Relaxed structures from a DFT study of interstitial H in amorphous In-Zn oxide (In:Zn = 1:3)

They can include metastable forms and reference structures, such as a clean host or a free molecule. Learned potentials proposed many of the starting structures, and made any amorphous part.

A periodic cell (HIn18O81Zn54, charge +1), relaxed in HSE06:
154
Lattice="12.4634 0 0 0 12.4634 0 0 0 12.4634" pbc="T T T"
O 10.532 3.413 0.015
Zn 7.554 10.913 0.024
O 10.404 6.991 0.156
O 3.37 3.803 0.288
Zn 7.62 7.687 0.436
Zn 4.271 2.133 0.83
Zn 7.273 4.743 0.793
Zn 11.003 5.069 0.871
Zn 4.283 5.43 0.883
In 10.444 9.012 0.949
O 6.181 11.829 1.008
O 0.656 1.808 1.242
Zn 9.077 2.769 1.227
Zn 1.796 4.646 1.181
Zn 2.858 8.197 1.173
O 4.814 8.79 1.203
Zn 0.709 10.449 1.278
Zn 9.99 12.145 1.262
O 0.035 8.515 1.357
O 8.989 10.429 1.439
In 4.311 11 1.395
O 3.291 0.523 1.561
O 2.693 6.364 1.723
O 5.767 2.595 1.867
O 8.884 4.599 1.904
O 5.858 5.639 1.945
O 2.442 9.974 1.912
Zn 6.702 0.937 1.966
O 8.758 1.055 2.027
O 11.709 11.444 2.122
O 7.83 7.609 2.305
H 1.161 2.888 2.456
Zn 0.057 0.833 2.736
O 11.414 5.769 2.678
In 5.718 7.676 2.817
O 1.496 3.671 2.954
In 9.325 6.255 3.004
O 10.205 8.363 2.979
Zn 5.538 4.044 3.076
In 12.184 7.739 3.412
In 8.487 9.47 3.472
Zn 3.059 0.545 3.596
O 6.447 9.553 3.639
O 4.074 11.32 3.611
Zn 2.978 6.456 3.684
Zn 0.183 4.791 3.905
O 6.71 0.615 4.005
O 10.961 0.935 3.995
O 3.929 4.817 4.047
O 3.834 8.219 4.039
In 8.799 0.736 4.126
In 2.588 9.916 4.076
O 1.214 0.212 4.2
O 0.429 9.618 4.231
In 11.411 11.25 4.203
O 1.186 6.495 4.349
Zn 5.882 11.354 4.271
O 9.257 11.164 4.555
Zn 2.83 3.395 4.74
O 6.251 3.728 4.864
O 8.781 5.591 4.924
O 6.065 6.974 4.857
O 3.698 1.66 5.132
Zn 5.725 1.861 5.161
O 11.611 3.975 5.33
O 11.33 7.197 5.316
Zn 5.184 5.338 5.442
Zn 5.417 8.833 5.354
Zn 10.891 2.18 5.505
Zn 8.021 3.885 5.535
O 8.948 2.164 5.649
O 8.707 8.725 5.705
Zn 10.539 5.471 5.76
Zn 7.732 7.024 5.822
Zn 0.752 0.531 6.052
O 6.21 10.703 6.051
Zn 0.683 6.935 6.192
O 2.415 10.079 6.248
O 11.863 11.487 6.227
O 1.888 4.026 6.26
Zn 0.479 9.9 6.263
In 8.197 10.567 6.695
Zn 0.2 3.522 6.992
In 10.346 8.155 7.006
O 5.804 1.711 7.111
O 11.957 1.709 7.114
O 4.8 8.632 7.202
O 4.69 5.261 7.342
Zn 2.937 8.506 7.35
O 12.377 8.487 7.348
In 3.791 1.188 7.418
O 7.754 3.805 7.558
O 10.286 6.132 7.558
O 2.019 6.839 7.633
O 1.801 0.471 7.723
Zn 8.404 1.901 7.703
O 7.364 6.787 7.71
Zn 10.689 11.896 7.732
O 8.726 12.422 7.659
Zn 5.348 10.467 7.799
Zn 5.409 6.952 7.93
In 2.617 4.804 8.023
O 9.954 10 7.958
In 5.719 3.553 8.106
Zn 2.39 11.118 8.06
Zn 8.596 5.403 8.333
O 4.175 11.81 8.522
O 3.655 2.927 8.559
O 7.128 10.158 8.583
O 0.359 4.319 8.744
Zn 0.335 1.26 8.975
Zn 0.844 8.074 8.979
Zn 11.399 5.592 9.095
Zn 7.361 8.291 9.127
O 2.107 9.546 9.12
Zn 7.501 11.969 9.299
O 11.449 12.33 9.478
O 8.798 2.027 9.712
O 9.143 7.923 9.708
O 5.672 7.563 9.78
O 9.688 5.035 9.929
O 2.669 4.9 10.145
O 12.265 7.015 10.079
In 9.694 9.814 10.053
O 6.264 0.618 10.156
O 5.756 3.916 10.185
Zn 9.786 0.603 10.477
Zn 4.599 12.271 10.51
Zn 3.819 3.271 10.624
Zn 0.895 4.082 10.644
Zn 5.971 5.786 10.723
O 0.751 2.059 10.789
Zn 6.884 2.241 10.803
O 8.684 11.432 10.837
Zn 9.272 3.5 10.931
Zn 2.85 6.521 11.018
Zn 9.32 6.564 11.041
Zn 2.328 9.984 11.005
Zn 11.912 11.509 11.225
O 3.733 1.398 11.382
In 5.191 8.678 11.541
O 11.163 9.714 11.535
O 4.153 10.553 11.524
O 2.063 8.114 11.742
O 7.545 6.107 11.844
O 4.564 6.618 11.848
O 7.199 9.137 11.787
O 1.241 11.374 11.966
O 10.803 0.421 12.146
In 0.073 7.288 12.065
O 7.764 3.128 12.219
In 1.957 0.886 12.33
Zn 11.827 2.076 12.259
O 0.437 5.163 12.335

A periodic cell (HIn18O81Zn54, charge +1), relaxed in r2SCAN:
154
Lattice="12.4634 0 0 0 12.4634 0 0 0 12.4634" pbc="T T T"
O 10.536 3.366 0.042
O 10.416 6.999 0.203
O 3.292 3.747 0.291
Zn 7.718 7.775 0.426
Zn 4.223 2.128 0.828
Zn 7.273 4.797 0.795
Zn 10.974 5.041 0.909
Zn 4.2 5.372 0.909
In 10.55 9.137 1.008
O 6.103 11.84 0.975
O 0.799 1.502 1.097
Zn 9.044 2.765 1.24
Zn 2.777 8.113 1.222
O 4.778 8.699 1.22
Zn 0.748 10.485 1.229
Zn 9.959 12.121 1.223
Zn 1.7 4.376 1.349
O 0.144 8.463 1.371
O 8.885 10.415 1.406
In 4.349 10.855 1.433
H 2.295 0.851 1.715
O 2.607 6.256 1.744
O 3.252 0.63 1.803
O 5.732 2.55 1.852
O 8.904 4.607 1.89
O 5.819 5.574 1.94
O 2.453 9.97 1.892
Zn 6.676 0.912 1.969
O 8.72 1.028 1.976
O 11.532 11.088 1.963
O 7.823 7.602 2.294
O 11.444 5.761 2.702
In 5.738 7.605 2.816
Zn 0.362 1.723 3.003
In 9.351 6.283 2.992
O 10.214 8.349 2.973
O 1.341 3.452 3.119
Zn 5.518 3.982 3.078
In 12.207 7.756 3.423
In 8.521 9.513 3.467
O 6.447 9.537 3.642
O 4.092 11.259 3.636
Zn 2.973 6.391 3.69
O 11.052 1.129 3.829
Zn 3.129 0.463 3.872
Zn 0.212 4.803 3.938
O 6.708 0.611 4.004
O 3.908 4.742 4.048
O 3.846 8.152 4.027
In 11.627 11.485 4.028
In 8.832 0.753 4.079
In 2.603 9.83 4.096
O 1.186 0.321 4.213
O 0.468 9.664 4.212
Zn 5.921 11.34 4.276
O 1.203 6.511 4.403
O 9.348 11.226 4.508
Zn 2.73 3.345 4.696
O 6.263 3.704 4.862
O 8.787 5.615 4.921
O 6.062 6.929 4.867
Zn 5.78 1.843 5.221
O 3.742 1.649 5.269
O 11.336 7.238 5.339
Zn 5.442 8.812 5.346
O 11.599 4.003 5.365
Zn 5.164 5.294 5.439
Zn 10.874 2.208 5.487
Zn 8.04 3.915 5.52
O 8.938 2.17 5.616
O 8.693 8.744 5.684
Zn 10.539 5.506 5.769
Zn 7.732 7.036 5.823
Zn 0.774 0.565 6.105
O 6.193 10.712 6.066
O 11.863 11.547 6.147
Zn 0.667 6.966 6.23
Zn 0.43 9.928 6.238
O 1.9 3.918 6.305
O 2.397 10.072 6.265
In 8.203 10.594 6.67
Zn 0.165 3.55 7.007
In 10.336 8.182 7.029
O 11.916 1.718 7.103
O 5.899 1.684 7.173
O 4.8 8.614 7.183
O 4.684 5.241 7.342
Zn 2.93 8.485 7.351
O 12.381 8.535 7.392
In 3.835 1.16 7.484
O 7.776 3.83 7.544
O 10.289 6.145 7.575
O 2.006 6.818 7.65
Zn 8.326 1.901 7.681
O 7.364 6.792 7.71
Zn 10.687 11.921 7.667
O 8.713 12.449 7.651
O 1.795 0.46 7.773
Zn 5.346 10.434 7.817
Zn 5.401 6.932 7.921
O 9.95 10.042 7.945
In 2.613 4.773 8.036
In 5.745 3.559 8.133
Zn 2.364 11.095 8.078
Zn 8.598 5.421 8.355
O 3.694 2.9 8.62
O 7.137 10.153 8.589
O 4.172 11.765 8.568
O 0.354 4.321 8.755
Zn 0.243 1.288 8.916
Zn 0.841 8.049 9.012
Zn 11.395 5.591 9.102
Zn 7.353 8.281 9.145
O 2.145 9.492 9.11
Zn 7.494 11.986 9.275
O 11.409 12.324 9.444
O 8.762 2.048 9.711
O 9.162 7.909 9.678
O 5.665 7.525 9.774
O 9.691 5.045 9.952
In 9.649 9.829 10.05
O 12.319 6.945 10.126
O 6.26 0.617 10.168
O 5.77 3.907 10.223
O 2.659 4.864 10.164
Zn 9.772 0.632 10.457
Zn 4.666 12.17 10.557
O 0.646 2.092 10.683
Zn 3.845 3.289 10.656
Zn 0.849 4.122 10.672
Zn 6.011 5.765 10.747
Zn 6.891 2.229 10.837
O 8.654 11.465 10.839
Zn 9.281 3.501 10.944
Zn 2.85 6.483 11.023
Zn 2.356 9.905 10.988
Zn 9.368 6.593 11.068
Zn 11.872 11.469 11.178
O 3.786 1.343 11.412
O 11.155 9.692 11.508
In 5.174 8.594 11.56
O 4.157 10.513 11.562
O 7.175 9.155 11.736
O 2.098 8.071 11.758
In 1.869 0.861 11.889
O 7.572 6.161 11.856
O 4.568 6.53 11.864
O 1.246 11.314 11.854
O 10.792 0.392 12.113
In 0.093 7.196 12.136
O 7.757 3.166 12.228
Zn 11.819 2.019 12.377
O 0.433 5.055 12.411
Zn 7.515 10.931 12.457

A periodic cell (HIn18O81Zn54, charge +1), relaxed in HSE06:
154
Lattice="12.4634 0 0 0 12.4634 0 0 0 12.4634" pbc="T T T"
O 10.542 3.371 0.036
O 10.426 7.004 0.204
O 3.302 3.754 0.294
Zn 7.7 7.768 0.436
Zn 4.21 2.132 0.846
Zn 7.29 4.793 0.809
Zn 10.975 5.046 0.91
Zn 4.209 5.38 0.922
In 10.565 9.134 1.009
O 6.103 11.817 1.004
O 0.797 1.525 1.089
Zn 9.05 2.764 1.227
Zn 2.786 8.105 1.208
O 4.789 8.678 1.229
Zn 0.759 10.477 1.23
Zn 9.966 12.117 1.231
Zn 1.707 4.384 1.344
O 0.142 8.456 1.367
O 8.904 10.398 1.389
In 4.371 10.816 1.442
H 2.279 0.889 1.722
O 2.612 6.255 1.745
O 3.227 0.654 1.816
O 5.727 2.537 1.868
O 8.919 4.607 1.9
O 2.47 9.963 1.886
Zn 6.679 0.903 1.986
O 8.728 1.031 1.99
O 5.825 5.577 1.954
O 11.546 11.091 1.965
O 7.83 7.593 2.303
O 11.433 5.771 2.708
In 5.757 7.604 2.829
Zn 0.366 1.731 3.002
In 9.352 6.283 2.993
O 10.213 8.348 2.964
O 1.333 3.466 3.126
Zn 5.524 3.981 3.085
In 12.201 7.761 3.414
In 8.535 9.523 3.453
O 6.471 9.535 3.627
O 4.091 11.249 3.629
Zn 2.97 6.391 3.686
O 11.056 1.139 3.835
Zn 3.123 0.453 3.87
Zn 0.201 4.812 3.943
O 6.723 0.601 4.022
O 3.854 8.155 4.022
In 11.629 11.5 4.018
In 8.841 0.748 4.082
O 3.91 4.747 4.057
In 2.61 9.82 4.083
O 1.179 0.325 4.211
O 0.483 9.667 4.186
Zn 5.927 11.329 4.268
O 1.198 6.529 4.389
O 9.38 11.23 4.45
Zn 2.729 3.356 4.708
O 6.261 3.701 4.871
O 8.785 5.618 4.916
O 6.066 6.94 4.874
Zn 5.781 1.838 5.229
O 3.739 1.643 5.274
O 11.339 7.244 5.322
Zn 5.43 8.809 5.345
O 11.595 4.024 5.384
Zn 5.17 5.297 5.44
Zn 10.873 2.227 5.485
Zn 8.037 3.909 5.524
O 8.938 2.161 5.614
O 8.703 8.764 5.683
Zn 10.529 5.524 5.771
Zn 7.741 7.047 5.823
Zn 0.761 0.562 6.104
O 6.194 10.686 6.055
O 11.853 11.542 6.134
Zn 0.677 6.97 6.217
Zn 0.443 9.938 6.201
O 2.403 10.074 6.247
O 1.903 3.935 6.319
In 8.175 10.563 6.708
Zn 0.168 3.558 7.018
In 10.356 8.201 6.983
O 11.923 1.729 7.097
O 5.888 1.696 7.186
O 4.783 8.613 7.186
O 4.688 5.247 7.347
Zn 2.917 8.497 7.364
O 12.388 8.546 7.356
In 3.828 1.178 7.479
O 7.769 3.833 7.547
O 10.282 6.189 7.571
O 8.702 12.42 7.643
Zn 8.321 1.889 7.682
O 2.002 6.822 7.651
O 7.367 6.813 7.711
Zn 10.675 11.889 7.663
O 1.802 0.465 7.76
Zn 5.329 10.433 7.802
Zn 5.411 6.942 7.921
In 2.618 4.785 8.035
O 9.94 10.011 7.958
In 5.742 3.569 8.125
Zn 2.381 11.103 8.059
Zn 8.599 5.434 8.344
O 3.696 2.909 8.605
O 7.109 10.145 8.588
O 4.176 11.787 8.555
O 0.334 4.346 8.759
Zn 0.242 1.266 8.907
Zn 0.823 8.065 8.993
Zn 11.381 5.621 9.102
O 2.127 9.512 9.106
Zn 7.342 8.286 9.174
Zn 7.494 11.957 9.295
O 11.409 12.305 9.435
O 8.764 2.032 9.709
O 9.127 7.919 9.743
O 5.652 7.516 9.784
O 9.681 5.046 9.945
O 12.3 6.983 10.126
In 9.693 9.806 10.059
O 6.282 0.576 10.229
O 5.772 3.899 10.209
O 2.654 4.856 10.151
Zn 9.769 0.601 10.444
Zn 3.846 3.283 10.645
Zn 4.655 12.171 10.558
O 0.649 2.078 10.679
Zn 0.845 4.116 10.659
Zn 6.899 2.227 10.823
Zn 6.008 5.761 10.756
O 8.675 11.424 10.829
Zn 9.284 3.495 10.936
Zn 2.845 6.462 11.036
Zn 2.35 9.902 10.989
Zn 9.358 6.573 11.086
Zn 11.877 11.48 11.189
O 3.767 1.34 11.414
O 11.174 9.698 11.519
In 5.162 8.582 11.563
O 4.156 10.488 11.562
O 2.088 8.061 11.752
O 7.136 9.145 11.759
In 1.864 0.868 11.902
O 7.563 6.153 11.871
O 4.561 6.53 11.867
O 1.253 11.33 11.855
O 10.782 0.393 12.11
In 0.087 7.198 12.128
O 7.763 3.163 12.225
Zn 11.815 2.014 12.356
O 0.437 5.071 12.401
Zn 7.514 10.914 12.459

A periodic cell (HIn18O81Zn54, charge +1), relaxed in r2SCAN:
154
Lattice="12.4634 0 0 0 12.4634 0 0 0 12.4634" pbc="T T T"
O 10.462 6.967 0.185
Zn 7.654 7.787 0.385
Zn 4.441 1.941 0.77
Zn 7.24 4.829 0.766
Zn 10.879 5.036 0.907
O 6.131 11.868 0.895
Zn 4.063 5.544 1.035
In 10.553 9.107 0.959
O 0.639 1.958 1.112
O 3.276 3.671 1.128
Zn 8.998 2.768 1.188
Zn 2.763 8.221 1.23
O 4.773 8.764 1.192
Zn 9.953 12.108 1.192
O 8.887 10.39 1.349
Zn 0.724 10.479 1.25
Zn 1.275 3.936 1.361
O 0.136 8.46 1.36
In 4.308 10.969 1.378
O 3.268 0.488 1.531
O 2.514 6.429 1.765
O 5.81 2.538 1.883
O 8.876 4.623 1.865
O 5.8 5.617 1.927
O 2.434 10.016 1.911
Zn 6.74 0.869 1.956
O 8.758 1.035 1.964
O 11.517 11.106 1.957
H 3.362 3.616 2.098
O 7.811 7.617 2.25
O 11.434 5.736 2.703
In 5.724 7.665 2.8
O 10.213 8.342 2.943
Zn 0.294 1.681 3.034
In 9.334 6.298 2.985
Zn 5.608 4.03 3.057
O 1.262 3.4 3.291
In 12.208 7.744 3.418
In 8.518 9.515 3.427
Zn 3.044 0.522 3.568
O 6.452 9.556 3.63
O 4.076 11.319 3.608
Zn 2.935 6.424 3.679
O 11.029 1.101 3.887
O 6.732 0.588 3.974
O 3.878 4.734 3.968
Zn 0.183 4.818 4.022
O 3.841 8.189 4.038
In 11.605 11.446 4.029
In 8.846 0.744 4.074
In 2.602 9.887 4.097
O 1.162 0.259 4.157
O 0.461 9.646 4.213
Zn 5.882 11.346 4.267
O 1.188 6.516 4.447
O 9.346 11.207 4.484
Zn 2.721 3.345 4.735
O 6.05 6.95 4.848
O 6.245 3.734 4.865
O 8.765 5.635 4.911
O 3.712 1.622 5.113
Zn 5.748 1.847 5.097
O 11.318 7.246 5.334
Zn 5.408 8.822 5.343
O 11.548 4.006 5.43
Zn 5.105 5.335 5.376
Zn 10.859 2.201 5.532
Zn 8.044 3.919 5.489
O 8.919 2.17 5.605
O 8.68 8.745 5.668
Zn 10.506 5.525 5.786
Zn 7.703 7.05 5.83
Zn 0.77 0.544 6.055
O 6.167 10.706 6.054
O 11.863 11.53 6.144
Zn 0.419 9.904 6.239
O 1.861 4.019 6.287
Zn 0.655 6.965 6.265
O 2.382 10.067 6.27
In 8.181 10.585 6.657
Zn 0.171 3.523 7.028
In 10.322 8.193 7.01
O 5.902 1.68 7.056
O 11.939 1.691 7.116
O 4.772 8.617 7.187
In 3.856 1.109 7.331
O 4.661 5.277 7.29
Zn 2.905 8.494 7.378
O 12.37 8.52 7.412
O 7.803 3.845 7.51
Zn 8.318 1.896 7.642
O 10.306 6.17 7.596
Zn 10.683 11.943 7.646
O 8.701 12.444 7.631
O 1.817 0.465 7.705
O 1.994 6.83 7.717
O 7.36 6.817 7.728
Zn 5.33 10.424 7.811
Zn 5.403 6.945 7.913
O 9.945 10.054 7.917
In 5.759 3.578 7.974
In 2.603 4.795 8.039
Zn 2.35 11.106 8.067
Zn 8.599 5.448 8.347
O 3.696 2.888 8.415
O 4.163 11.78 8.526
O 7.118 10.146 8.576
O 0.38 4.312 8.777
Zn 0.334 1.226 8.941
Zn 11.417 5.597 9.12
Zn 0.81 8.074 9.062
O 2.09 9.539 9.128
Zn 7.32 8.3 9.236
Zn 7.455 11.98 9.254
O 11.414 12.324 9.427
O 8.741 2.046 9.682
O 9.15 7.939 9.7
O 5.606 7.508 9.782
O 9.691 5.062 9.933
In 9.688 9.857 10.015
O 6.202 0.645 10.096
O 5.776 3.891 10.083
O 2.726 4.723 10.229
O 12.376 6.901 10.182
Zn 9.757 0.623 10.416
Zn 3.912 3.103 10.355
Zn 4.619 12.197 10.519
O 0.757 1.99 10.738
Zn 0.875 4.016 10.658
Zn 5.99 5.725 10.724
Zn 6.884 2.24 10.762
O 8.633 11.467 10.794
Zn 9.223 3.526 10.901
Zn 2.849 6.419 11.008
Zn 2.304 9.952 11.006
Zn 9.385 6.606 11.064
Zn 11.912 11.511 11.17
O 3.766 1.487 11.422
In 5.09 8.585 11.549
O 11.166 9.734 11.485
O 4.122 10.554 11.521
O 2.149 8.06 11.716
O 7.107 9.144 11.67
O 7.564 6.165 11.812
O 4.558 6.444 11.876
O 1.236 11.37 11.933
O 10.772 0.398 12.084
Zn 11.755 2.051 12.165
O 7.694 3.186 12.188
In 0.179 7.101 12.206
In 1.933 0.879 12.32
O 10.469 3.39 12.447
O 0.451 4.955 12.393
Zn 7.506 10.907 12.403

A periodic cell (HIn18O81Zn54, charge +1), relaxed in HSE06:
154
Lattice="12.4634 0 0 0 12.4634 0 0 0 12.4634" pbc="T T T"
O 10.463 6.974 0.182
Zn 7.644 7.775 0.394
Zn 4.419 1.928 0.794
Zn 7.26 4.825 0.776
Zn 10.867 5.044 0.911
O 6.129 11.848 0.928
In 10.563 9.104 0.961
O 0.658 1.962 1.103
O 3.288 3.674 1.142
Zn 4.084 5.549 1.053
Zn 9.007 2.766 1.177
Zn 2.776 8.212 1.214
O 4.783 8.755 1.199
Zn 0.733 10.467 1.248
Zn 9.963 12.105 1.2
Zn 1.29 3.943 1.35
O 8.905 10.377 1.339
O 0.128 8.449 1.354
In 4.306 10.959 1.38
O 3.258 0.466 1.525
O 2.529 6.428 1.766
O 5.805 2.519 1.89
O 8.894 4.626 1.87
O 5.814 5.62 1.943
O 2.444 10.004 1.908
Zn 6.75 0.859 1.975
O 8.768 1.038 1.978
O 11.531 11.11 1.959
H 3.361 3.629 2.108
O 7.817 7.61 2.259
O 11.419 5.749 2.708
In 5.741 7.673 2.812
O 10.21 8.341 2.937
Zn 0.301 1.69 3.029
In 9.331 6.299 2.99
Zn 5.606 4.02 3.054
O 1.254 3.415 3.288
In 12.199 7.749 3.412
In 8.534 9.527 3.416
Zn 3.042 0.498 3.581
O 6.481 9.552 3.621
O 4.076 11.3 3.608
Zn 2.93 6.424 3.675
O 11.035 1.112 3.889
O 6.749 0.577 3.995
O 3.882 4.738 3.973
Zn 0.17 4.829 4.019
O 3.851 8.19 4.035
In 11.61 11.461 4.018
In 8.858 0.738 4.079
In 2.609 9.869 4.083
O 1.157 0.266 4.154
O 0.472 9.65 4.187
Zn 5.893 11.331 4.259
O 1.18 6.532 4.432
O 9.379 11.212 4.428
Zn 2.716 3.356 4.737
O 6.245 3.728 4.863
O 8.763 5.636 4.907
O 6.055 6.959 4.854
O 3.709 1.622 5.117
Zn 5.75 1.842 5.106
O 11.319 7.256 5.321
Zn 5.397 8.816 5.348
O 11.544 4.03 5.442
Zn 5.118 5.334 5.373
Zn 10.861 2.222 5.524
Zn 8.038 3.913 5.493
O 8.923 2.162 5.604
O 8.691 8.764 5.679
Zn 10.497 5.546 5.787
Zn 7.712 7.062 5.831
O 6.17 10.679 6.047
Zn 0.754 0.543 6.056
O 11.853 11.525 6.131
Zn 0.43 9.913 6.203
O 1.866 4.028 6.297
Zn 0.663 6.969 6.252
O 2.387 10.066 6.252
In 8.155 10.556 6.701
Zn 0.173 3.537 7.032
In 10.341 8.212 6.979
O 5.881 1.693 7.067
O 11.946 1.708 7.106
O 4.756 8.613 7.195
In 3.843 1.129 7.327
O 4.665 5.275 7.293
Zn 2.892 8.505 7.391
O 12.377 8.532 7.381
O 7.792 3.845 7.511
Zn 8.325 1.888 7.642
O 10.297 6.208 7.593
Zn 10.675 11.907 7.647
O 8.691 12.418 7.625
O 1.82 0.47 7.694
O 1.991 6.831 7.714
O 7.357 6.83 7.729
Zn 5.314 10.424 7.799
Zn 5.405 6.949 7.915
O 9.935 10.027 7.94
In 5.754 3.583 7.973
In 2.606 4.806 8.035
Zn 2.364 11.112 8.045
Zn 8.598 5.456 8.335
O 3.692 2.897 8.405
O 4.165 11.8 8.511
O 7.091 10.144 8.583
O 0.368 4.336 8.775
Zn 0.327 1.219 8.933
Zn 0.793 8.087 9.043
Zn 11.405 5.618 9.118
O 2.075 9.555 9.121
Zn 7.304 8.301 9.25
Zn 7.456 11.964 9.274
O 11.415 12.314 9.42
O 8.748 2.033 9.68
O 5.59 7.504 9.794
O 9.115 7.948 9.753
O 9.683 5.06 9.924
In 9.702 9.837 10.034
O 6.216 0.621 10.138
O 5.773 3.886 10.075
O 2.724 4.727 10.21
O 12.351 6.936 10.179
Zn 3.906 3.099 10.343
Zn 9.758 0.598 10.41
Zn 4.609 12.2 10.515
Zn 0.877 4.014 10.644
O 0.754 1.988 10.734
Zn 6.893 2.245 10.748
Zn 5.981 5.725 10.733
O 8.645 11.441 10.793
Zn 9.234 3.518 10.895
Zn 2.85 6.41 11.017
Zn 2.304 9.946 11.003
Zn 9.375 6.587 11.071
Zn 11.91 11.519 11.178
O 3.751 1.489 11.425
O 11.168 9.742 11.495
O 4.123 10.535 11.517
In 5.089 8.58 11.559
O 2.132 8.052 11.711
O 7.083 9.136 11.694
O 7.555 6.158 11.822
O 4.551 6.448 11.883
O 1.24 11.378 11.931
O 10.769 0.405 12.085
Zn 11.763 2.049 12.172
O 7.704 3.184 12.186
In 0.166 7.105 12.193
In 1.932 0.875 12.317
O 10.48 3.393 12.443
O 0.459 4.973 12.384
Zn 7.502 10.892 12.417

A periodic cell (HIn18O81Zn54, charge -1), relaxed in r2SCAN:
154
Lattice="12.4634 0 0 0 12.4634 0 0 0 12.4634" pbc="T T T"
O 10.468 6.965 0.195
O 3.292 3.677 0.395
Zn 7.641 7.686 0.435
Zn 4.342 2.063 0.83
Zn 7.112 4.627 0.901
Zn 10.945 5.023 0.911
O 6.174 11.869 0.936
Zn 4.039 5.38 1.014
In 10.542 9.087 0.963
O 0.707 1.896 1.119
Zn 9.046 2.755 1.194
Zn 2.817 8.205 1.242
O 4.801 8.762 1.243
Zn 9.975 12.116 1.235
Zn 1.545 3.875 1.269
Zn 0.74 10.471 1.253
O 3.305 0.457 1.438
O 0.118 8.467 1.379
O 8.916 10.399 1.385
In 4.337 10.967 1.394
O 5.913 2.693 1.693
O 2.532 6.406 1.745
Zn 6.7 0.954 1.947
O 8.845 4.57 1.908
O 2.444 10.002 1.927
O 8.76 1.034 1.977
O 5.711 5.557 2.002
O 11.551 11.132 1.986
O 7.787 7.597 2.305
O 11.389 5.771 2.702
In 5.7 7.606 2.837
Zn 0.353 1.709 3.045
In 9.296 6.262 2.983
O 10.186 8.344 2.951
Zn 5.248 3.844 3.126
O 1.248 3.476 3.193
In 12.175 7.785 3.437
In 8.509 9.53 3.443
Zn 3.098 0.624 3.454
O 6.449 9.581 3.638
O 4.079 11.372 3.6
Zn 2.9 6.548 3.663
O 11.056 1.133 3.881
Zn 0.151 4.84 3.937
O 6.726 0.629 3.973
O 4.042 2.173 4.027
In 8.835 0.769 4.082
O 3.844 4.967 4.11
O 3.837 8.266 4.082
In 2.607 9.97 4.122
In 11.641 11.502 4.053
O 1.243 0.325 4.218
O 0.464 9.677 4.236
Zn 5.88 11.384 4.289
O 1.143 6.533 4.43
O 9.353 11.233 4.503
Zn 2.705 3.458 4.607
O 6.235 3.779 4.868
O 8.794 5.633 4.941
O 6.076 7.004 4.895
Zn 5.656 1.884 5.129
O 11.622 4.02 5.436
Zn 5.173 5.365 5.433
O 11.299 7.273 5.355
Zn 5.418 8.857 5.357
Zn 10.886 2.209 5.541
Zn 8.008 3.922 5.493
O 8.945 2.197 5.607
O 8.703 8.762 5.684
Zn 10.537 5.515 5.794
Zn 7.74 7.061 5.839
H 3.634 0.496 5.931
O 6.169 10.709 6.079
Zn 0.89 0.528 6.154
O 11.899 11.547 6.159
Zn 0.628 6.978 6.254
Zn 0.416 9.904 6.269
O 2.378 10.034 6.309
O 1.991 3.682 6.353
In 8.197 10.596 6.654
Zn 0.214 3.465 7.033
O 5.981 1.721 7.076
O 11.926 1.654 7.126
In 10.323 8.192 7.051
O 4.789 8.59 7.215
O 4.688 5.263 7.359
Zn 2.919 8.43 7.353
O 12.376 8.516 7.446
O 7.788 3.872 7.53
In 3.921 1.017 7.593
Zn 8.214 1.882 7.61
O 10.328 6.16 7.607
O 1.99 6.759 7.642
Zn 10.697 11.994 7.638
O 8.706 12.443 7.616
O 7.403 6.84 7.739
Zn 5.347 10.389 7.848
O 1.732 0.371 7.925
O 9.968 10.067 7.926
In 2.64 4.718 8.019
Zn 5.441 6.932 7.96
In 5.758 3.565 8.085
Zn 2.356 11.037 8.125
Zn 8.616 5.436 8.351
O 3.756 2.834 8.586
O 7.156 10.132 8.584
O 4.172 11.648 8.688
O 0.383 4.295 8.761
Zn 0.302 1.189 9.013
Zn 11.43 5.575 9.136
Zn 0.847 8.004 9.065
Zn 7.367 8.293 9.246
O 2.15 9.428 9.153
Zn 7.484 11.968 9.259
O 11.35 12.3 9.468
O 8.74 2.039 9.662
O 9.189 7.94 9.74
O 5.679 7.493 9.824
O 9.7 5.06 9.946
O 6.213 0.636 10.048
In 9.716 9.875 10.021
O 5.779 3.898 10.187
O 2.707 4.812 10.162
O 12.378 6.883 10.202
Zn 9.734 0.637 10.454
Zn 3.871 3.212 10.614
Zn 4.649 12.184 10.607
Zn 0.901 4.043 10.666
O 0.73 2.018 10.758
Zn 6.879 2.204 10.789
Zn 6.011 5.719 10.815
O 8.629 11.456 10.823
Zn 9.229 3.514 10.899
Zn 2.879 6.438 11.041
Zn 2.333 9.927 11.018
Zn 9.358 6.578 11.102
Zn 11.905 11.526 11.214
O 3.787 1.372 11.348
O 11.165 9.746 11.511
In 5.137 8.575 11.593
O 4.152 10.501 11.575
O 7.158 9.102 11.748
O 2.133 8.059 11.756
O 7.583 6.053 11.92
O 4.571 6.491 11.924
O 1.243 11.344 11.916
O 10.766 0.418 12.115
Zn 11.791 2.06 12.228
O 7.761 3.123 12.173
In 0.201 7.083 12.234
In 1.973 0.866 12.256
O 0.449 4.948 12.417
O 10.495 3.397 12.455
Zn 7.53 10.886 12.453
